Relaxed crystal structures

TiSe (P63/mmc), relaxed in LDA:
{"group": "P6_3/mmc", "cell": {"a": 3.329, "c": 6.691}, "sites": [["Ti", "2a", 0, 0, 0], ["Se", "2c", "1/3", "2/3", 0.25]]}
